Relaxed structures from a DFT study of CH3CH2CH2CH2 adsorbed on Al/Ir-terminated IrAl(110)

They can include metastable forms and reference structures, such as a clean host or a free molecule. Learned potentials proposed many of the starting structures, and made any amorphous part.

A slab (Al32C4H9Ir32), relaxed in rev-vdW-DF2 with the first 32 atoms held:
77
Lattice="10.4141 0 0 -3.4714 9.8185 0 0 0 25" pbc="T T F"
Ir 0.868 1.227 6
Al 3.471 1.227 6
Ir 6.075 1.227 6
Al 8.678 1.227 6
Al 0 3.682 6
Ir 2.603 3.682 6
Al 5.207 3.682 6
Ir 7.81 3.682 6
Ir -0.868 6.136 6
Al 1.736 6.136 6
Ir 4.339 6.136 6
Al 6.943 6.136 6
Al -1.736 8.591 6
Ir 0.868 8.591 6
Al 3.471 8.591 6
Ir 6.075 8.591 6
Al 0 0 8.126
Ir 2.603 0 8.126
Al 5.207 0 8.126
Ir 7.81 0 8.126
Ir -0.868 2.455 8.126
Al 1.736 2.455 8.126
Ir 4.339 2.455 8.126
Al 6.943 2.455 8.126
Al -1.736 4.909 8.126
Ir 0.868 4.909 8.126
Al 3.471 4.909 8.126
Ir 6.075 4.909 8.126
Ir -2.603 7.364 8.126
Al 0 7.364 8.126
Ir 2.603 7.364 8.126
Al 5.207 7.364 8.126
Ir 0.865 1.228 10.193
Ir 6.063 1.234 10.205
Ir 2.613 3.673 10.206
Ir 7.78 3.706 10.204
Ir -0.868 6.137 10.199
Ir 4.37 6.118 10.203
Ir 0.869 8.589 10.193
Ir 6.075 8.592 10.199
Al 3.462 1.214 10.284
Al 8.676 1.232 10.277
Al -0.004 3.683 10.268
Al 5.206 3.683 10.3
Al 1.74 6.136 10.277
Al 6.948 6.144 10.32
Al -1.734 8.594 10.263
Al 3.473 8.587 10.268
Ir 4.327 2.445 12.305
Ir -0.865 2.469 12.27
Ir 0.868 4.9 12.28
Ir -2.57 7.41 12.287
Ir 2.618 7.366 12.271
Ir -0.886 9.792 12.283
Ir 4.327 9.815 12.28
Ir 6.068 4.891 12.435
Al 10.401 0.021 12.541
Al 1.714 2.428 12.504
Al 6.973 2.45 12.454
Al -1.729 4.925 12.482
Al 3.457 4.932 12.46
Al 0.025 7.359 12.545
Al 5.221 7.375 12.477
Al 1.717 9.787 12.499
H 4.535 2.563 14.31
C 6.034 4.963 14.631
H 6.91 5.565 14.909
H 5.156 5.55 14.953
H 6.91 3.02 15.116
C 4.778 2.829 15.4
C 6.052 3.653 15.419
H 3.916 3.44 15.72
H 5.684 0.898 15.809
H 3.923 0.943 16.072
C 4.852 1.523 16.173
H 6.246 3.911 16.481
H 5.021 1.712 17.245

A slab (Al32C4H9Ir32), relaxed in rev-vdW-DF2 with the first 32 atoms held:
77
Lattice="10.4141 0 0 -3.4714 9.8185 0 0 0 25" pbc="T T F"
Ir 0.868 1.227 6
Al 3.471 1.227 6
Ir 6.075 1.227 6
Al 8.678 1.227 6
Al 0 3.682 6
Ir 2.603 3.682 6
Al 5.207 3.682 6
Ir 7.81 3.682 6
Ir -0.868 6.136 6
Al 1.736 6.136 6
Ir 4.339 6.136 6
Al 6.943 6.136 6
Al -1.736 8.591 6
Ir 0.868 8.591 6
Al 3.471 8.591 6
Ir 6.075 8.591 6
Al 0 0 8.126
Ir 2.603 0 8.126
Al 5.207 0 8.126
Ir 7.81 0 8.126
Ir -0.868 2.455 8.126
Al 1.736 2.455 8.126
Ir 4.339 2.455 8.126
Al 6.943 2.455 8.126
Al -1.736 4.909 8.126
Ir 0.868 4.909 8.126
Al 3.471 4.909 8.126
Ir 6.075 4.909 8.126
Ir -2.603 7.364 8.126
Al 0 7.364 8.126
Ir 2.603 7.364 8.126
Al 5.207 7.364 8.126
Ir 0.878 1.218 10.205
Ir 6.047 1.25 10.203
Ir 2.637 3.662 10.204
Ir 7.811 3.683 10.199
Ir -0.866 6.134 10.193
Ir 4.34 6.137 10.199
Ir 0.856 8.597 10.206
Ir 6.073 8.591 10.193
Al 3.473 1.227 10.301
Al 8.674 1.227 10.268
Al 0.005 3.682 10.278
Al 5.213 3.689 10.32
Al 1.739 6.133 10.268
Al 6.945 6.139 10.263
Al -1.745 8.578 10.285
Al 3.47 8.595 10.278
Ir 7.808 0.015 12.271
Ir 9.547 2.441 12.28
Ir 0.88 4.917 12.271
Ir 6.108 4.956 12.287
Ir 7.792 7.338 12.283
Ir 2.595 7.36 12.28
Ir -0.873 9.803 12.305
Ir 4.325 2.442 12.435
Al 1.722 2.481 12.453
Al 6.948 2.471 12.476
Al -1.712 4.903 12.541
Al 3.484 4.92 12.483
Al -0.018 7.335 12.505
Al 5.194 7.386 12.545
Al 1.762 9.812 12.461
Al 6.919 9.79 12.498
H 2.635 0.225 14.311
C 4.407 2.428 14.631
H 4.692 3.452 14.91
H 5.247 1.787 14.952
H 2.284 2.624 15.113
C 2.798 0.546 15.401
C 3.162 2.019 15.418
H 0.183 9.75 15.731
H 0.673 0.774 15.791
H -2.183 8.944 16.068
C 1.532 0.194 16.165
H 3.34 2.289 16.48
H 1.646 0.421 17.236

A slab (Al32C4H9Ir32), relaxed in rev-vdW-DF2 with the first 32 atoms held:
77
Lattice="10.4141 0 0 -3.4714 9.8185 0 0 0 25" pbc="T T F"
Ir 0.868 1.227 6
Al 3.471 1.227 6
Ir 6.075 1.227 6
Al 8.678 1.227 6
Al 0 3.682 6
Ir 2.603 3.682 6
Al 5.207 3.682 6
Ir 7.81 3.682 6
Ir -0.868 6.136 6
Al 1.736 6.136 6
Ir 4.339 6.136 6
Al 6.943 6.136 6
Al -1.736 8.591 6
Ir 0.868 8.591 6
Al 3.471 8.591 6
Ir 6.075 8.591 6
Al 0 0 8.126
Ir 2.603 0 8.126
Al 5.207 0 8.126
Ir 7.81 0 8.126
Ir -0.868 2.455 8.126
Al 1.736 2.455 8.126
Ir 4.339 2.455 8.126
Al 6.943 2.455 8.126
Al -1.736 4.909 8.126
Ir 0.868 4.909 8.126
Al 3.471 4.909 8.126
Ir 6.075 4.909 8.126
Ir -2.603 7.364 8.126
Al 0 7.364 8.126
Ir 2.603 7.364 8.126
Al 5.207 7.364 8.126
Ir 0.9 1.205 10.204
Ir 6.075 1.229 10.199
Ir 2.605 3.683 10.2
Ir 7.814 3.679 10.194
Ir -0.87 6.136 10.199
Ir 4.335 6.139 10.194
Ir 0.835 8.615 10.204
Ir 6.075 8.589 10.199
Al 3.477 1.235 10.311
Al 8.684 1.227 10.273
Al 0.003 3.677 10.272
Al 5.213 3.69 10.269
Al 1.733 6.143 10.274
Al 6.936 6.127 10.269
Al -1.74 8.585 10.31
Al 3.464 8.591 10.271
Ir -0.858 2.452 12.269
Ir 4.368 2.498 12.282
Ir 0.866 4.909 12.28
Ir 6.073 4.908 12.282
Ir 7.781 7.324 12.28
Ir 2.592 7.373 12.27
Ir 4.34 9.814 12.278
Ir 2.604 0.003 12.429
Al 5.214 0.009 12.477
Al 1.74 2.464 12.48
Al 6.964 2.464 12.532
Al 3.473 4.934 12.535
Al 8.673 4.886 12.532
Al 5.183 7.35 12.531
Al -0.005 7.356 12.477
Al 6.936 9.817 12.476
C 2.612 0.031 14.612
H 2.875 1.05 14.938
H -0.028 9.207 14.949
H 0.476 0.214 14.991
H -2.397 8.365 14.996
C -2.14 9.396 15.307
C -2.049 9.456 16.835
H 1.668 0.669 17.143
H 6.825 7.966 17.233
H -1.209 8.823 17.169
H 6.223 9.637 17.2
C 7.07 9.003 17.508
H 7.145 9.052 18.603

A slab (Al32C4H9Ir32), relaxed in rev-vdW-DF2 with the first 32 atoms held:
77
Lattice="10.4141 0 0 -3.4714 9.8185 0 0 0 25" pbc="T T F"
Ir 0.868 1.227 6
Al 3.471 1.227 6
Ir 6.075 1.227 6
Al 8.678 1.227 6
Al 0 3.682 6
Ir 2.603 3.682 6
Al 5.207 3.682 6
Ir 7.81 3.682 6
Ir -0.868 6.136 6
Al 1.736 6.136 6
Ir 4.339 6.136 6
Al 6.943 6.136 6
Al -1.736 8.591 6
Ir 0.868 8.591 6
Al 3.471 8.591 6
Ir 6.075 8.591 6
Al 0 0 8.126
Ir 2.603 0 8.126
Al 5.207 0 8.126
Ir 7.81 0 8.126
Ir -0.868 2.455 8.126
Al 1.736 2.455 8.126
Ir 4.339 2.455 8.126
Al 6.943 2.455 8.126
Al -1.736 4.909 8.126
Ir 0.868 4.909 8.126
Al 3.471 4.909 8.126
Ir 6.075 4.909 8.126
Ir -2.603 7.364 8.126
Al 0 7.364 8.126
Ir 2.603 7.364 8.126
Al 5.207 7.364 8.126
Ir 0.867 1.227 10.198
Ir 6.043 1.247 10.203
Ir 2.634 3.658 10.204
Ir 7.801 3.691 10.206
Ir -0.865 6.136 10.193
Ir 4.35 6.13 10.206
Ir 0.867 8.59 10.198
Ir 6.073 8.594 10.193
Al 3.467 1.22 10.32
Al 8.673 1.227 10.277
Al 0.004 3.681 10.268
Al 5.208 3.682 10.301
Al 1.738 6.132 10.277
Al 6.951 6.149 10.284
Al -1.738 8.587 10.262
Al 3.469 8.595 10.268
Ir -0.869 2.465 12.279
Ir 0.866 4.896 12.27
Ir 6.083 4.922 12.305
Ir -2.587 7.389 12.282
Ir 2.614 7.367 12.279
Ir -0.904 9.771 12.284
Ir 4.323 9.815 12.271
Ir 4.344 2.463 12.438
Al 10.388 0.004 12.543
Al 1.727 2.439 12.477
Al 6.952 2.433 12.46
Al -1.715 4.936 12.501
Al 3.444 4.911 12.461
Al 0.012 7.343 12.541
Al 5.224 7.394 12.503
Al 1.721 9.804 12.476
H 5.926 4.758 14.349
C 4.305 2.375 14.632
H 3.37 1.855 14.887
H 5.11 1.698 14.962
H 3.56 4.358 15.134
H 7.083 2.732 15.36
C 4.38 3.675 15.432
C 5.701 4.43 15.423
C 6.897 3.648 15.944
H 7.816 4.25 15.906
H 5.596 5.385 15.964
H 4.171 3.418 16.492
H 6.733 3.342 16.989

A slab (Al32C4H9Ir32), relaxed in rev-vdW-DF2 with the first 32 atoms held:
77
Lattice="10.4141 0 0 -3.4714 9.8185 0 0 0 25" pbc="T T F"
Ir 0.868 1.227 6
Al 3.471 1.227 6
Ir 6.075 1.227 6
Al 8.678 1.227 6
Al 0 3.682 6
Ir 2.603 3.682 6
Al 5.207 3.682 6
Ir 7.81 3.682 6
Ir -0.868 6.136 6
Al 1.736 6.136 6
Ir 4.339 6.136 6
Al 6.943 6.136 6
Al -1.736 8.591 6
Ir 0.868 8.591 6
Al 3.471 8.591 6
Ir 6.075 8.591 6
Al 0 0 8.126
Ir 2.603 0 8.126
Al 5.207 0 8.126
Ir 7.81 0 8.126
Ir -0.868 2.455 8.126
Al 1.736 2.455 8.126
Ir 4.339 2.455 8.126
Al 6.943 2.455 8.126
Al -1.736 4.909 8.126
Ir 0.868 4.909 8.126
Al 3.471 4.909 8.126
Ir 6.075 4.909 8.126
Ir -2.603 7.364 8.126
Al 0 7.364 8.126
Ir 2.603 7.364 8.126
Al 5.207 7.364 8.126
Ir 0.865 1.229 10.192
Ir 6.072 1.228 10.2
Ir 2.605 3.68 10.199
Ir 7.778 3.705 10.206
Ir -0.869 6.138 10.2
Ir 4.369 6.116 10.204
Ir 0.87 8.589 10.194
Ir 6.078 8.59 10.197
Al 3.465 1.218 10.27
Al 8.676 1.233 10.272
Al -0.006 3.684 10.269
Al 5.205 3.677 10.314
Al 1.74 6.137 10.274
Al 6.947 6.139 10.317
Al -1.731 8.597 10.269
Al 3.472 8.586 10.269
Ir 4.309 2.413 12.282
Ir -0.867 2.463 12.264
Ir 0.867 4.907 12.279
Ir -2.574 7.405 12.285
Ir 2.62 7.358 12.269
Ir -0.869 9.814 12.282
Ir 4.334 9.817 12.275
Ir 6.081 4.901 12.439
Al 0.001 0.023 12.529
Al 1.716 2.439 12.53
Al 6.943 2.453 12.482
Al -1.731 4.916 12.488
Al 3.463 4.905 12.466
Al 0.025 7.372 12.535
Al 5.216 7.376 12.467
Al 1.731 9.793 12.533
C 5.873 5.105 14.621
H 7.221 2.637 14.75
H 5.096 5.86 14.825
H 4.723 3.276 14.951
H 6.813 5.549 14.985
C 5.542 3.846 15.432
C 6.712 2.91 15.702
H 5.565 1.067 15.822
H 7.49 3.447 16.273
C 6.308 1.625 16.415
H 5.146 4.173 16.415
H 7.171 0.965 16.58
H 5.853 1.843 17.394
